Relaxed structures from a DFT study of SiH2 adsorbed on Ni(111)

They can include metastable forms and reference structures, such as a clean host or a free molecule. Learned potentials proposed many of the starting structures, and made any amorphous part.

A slab (H2Ni64Si, net moment 38.5 μB), relaxed in rev-vdW-DF2 with the first 32 atoms held:
67
Lattice="9.8909 0 0 -4.9455 8.5658 0 0 0 22.5" pbc="T T F"
Ni 0 0 6
Ni 2.473 0 6
Ni 4.946 0 6
Ni 7.418 0 6
Ni -1.236 2.141 6
Ni 1.236 2.141 6
Ni 3.709 2.141 6
Ni 6.182 2.141 6
Ni -2.473 4.283 6
Ni 0 4.283 6
Ni 2.473 4.283 6
Ni 4.946 4.283 6
Ni -3.709 6.424 6
Ni -1.236 6.424 6
Ni 1.236 6.424 6
Ni 3.709 6.424 6
Ni 0 1.428 8.019
Ni 2.473 1.428 8.019
Ni 4.946 1.428 8.019
Ni 7.418 1.428 8.019
Ni -1.236 3.569 8.019
Ni 1.236 3.569 8.019
Ni 3.709 3.569 8.019
Ni 6.182 3.569 8.019
Ni -2.473 5.71 8.019
Ni 0 5.71 8.019
Ni 2.473 5.71 8.019
Ni 4.946 5.71 8.019
Ni -3.709 7.852 8.019
Ni -1.236 7.852 8.019
Ni 1.236 7.852 8.019
Ni 3.709 7.852 8.019
Ni 1.241 0.706 10.03
Ni 3.716 0.706 10.026
Ni 6.182 0.707 10.036
Ni 8.662 0.707 10.033
Ni 2.478 2.848 10.031
Ni 0.005 2.851 10.032
Ni 4.951 2.853 10.032
Ni 7.421 2.857 10.034
Ni -1.235 4.995 10.029
Ni 1.239 4.994 10.03
Ni 3.716 4.994 10.033
Ni 6.188 5.002 10.044
Ni -2.474 7.131 10.038
Ni 0.003 7.137 10.025
Ni 2.48 7.134 10.032
Ni 4.957 7.133 10.043
Ni -0.008 0.017 12.032
Ni 1.237 2.145 12.032
Ni 3.718 2.143 12.029
Ni 6.187 2.132 12.03
Ni 8.657 2.135 12.03
Ni -2.454 4.257 12.035
Ni 0.013 4.269 12.032
Ni 2.472 4.274 12.029
Ni 4.935 4.25 12.03
Ni -1.17 6.388 12.049
Ni 1.251 6.417 12.029
Ni 3.683 6.419 12.03
Ni 0.008 8.562 12.041
Ni 2.474 8.564 12.03
Ni 2.483 0.06 12.05
Ni 6.121 6.382 12.115
H 5.906 6.273 13.645
Si -2.428 7.152 13.679
H -2.34 7.203 15.171

A slab (H2Ni64Si, net moment 38.6 μB), relaxed in rev-vdW-DF2 with the first 32 atoms held:
67
Lattice="9.8909 0 0 -4.9455 8.5658 0 0 0 22.5" pbc="T T F"
Ni 0 0 6
Ni 2.473 0 6
Ni 4.946 0 6
Ni 7.418 0 6
Ni -1.236 2.141 6
Ni 1.236 2.141 6
Ni 3.709 2.141 6
Ni 6.182 2.141 6
Ni -2.473 4.283 6
Ni 0 4.283 6
Ni 2.473 4.283 6
Ni 4.946 4.283 6
Ni -3.709 6.424 6
Ni -1.236 6.424 6
Ni 1.236 6.424 6
Ni 3.709 6.424 6
Ni 0 1.428 8.019
Ni 2.473 1.428 8.019
Ni 4.946 1.428 8.019
Ni 7.418 1.428 8.019
Ni -1.236 3.569 8.019
Ni 1.236 3.569 8.019
Ni 3.709 3.569 8.019
Ni 6.182 3.569 8.019
Ni -2.473 5.71 8.019
Ni 0 5.71 8.019
Ni 2.473 5.71 8.019
Ni 4.946 5.71 8.019
Ni -3.709 7.852 8.019
Ni -1.236 7.852 8.019
Ni 1.236 7.852 8.019
Ni 3.709 7.852 8.019
Ni 1.242 0.71 10.031
Ni 3.716 0.707 10.037
Ni 6.184 0.705 10.033
Ni 8.657 0.712 10.03
Ni 0.004 2.851 10.019
Ni 2.475 2.857 10.037
Ni 4.95 2.852 10.031
Ni 7.426 2.858 10.033
Ni -1.23 5.003 10.044
Ni 1.239 4.995 10.028
Ni 3.709 4.994 10.037
Ni 6.191 4.994 10.037
Ni -2.462 7.132 10.041
Ni -0.002 7.129 10.044
Ni 2.479 7.137 10.02
Ni 4.952 7.135 10.031
Ni 2.459 0.02 12.029
Ni 4.96 0.019 12.039
Ni 7.429 0 12.027
Ni 9.889 0.001 12.03
Ni -1.231 2.132 12.027
Ni 1.24 2.131 12.027
Ni 3.715 2.144 12.03
Ni 6.187 2.138 12.028
Ni 0.015 4.224 12.048
Ni 4.946 4.276 12.03
Ni 7.409 4.261 12.039
Ni 1.295 6.441 12.048
Ni 3.72 6.426 12.027
Ni 6.157 6.426 12.029
Ni 2.484 4.277 12.053
Ni -1.296 6.459 12.126
Si 0.057 5.678 13.691
H -1.474 6.561 13.666
H 0.16 5.62 15.182
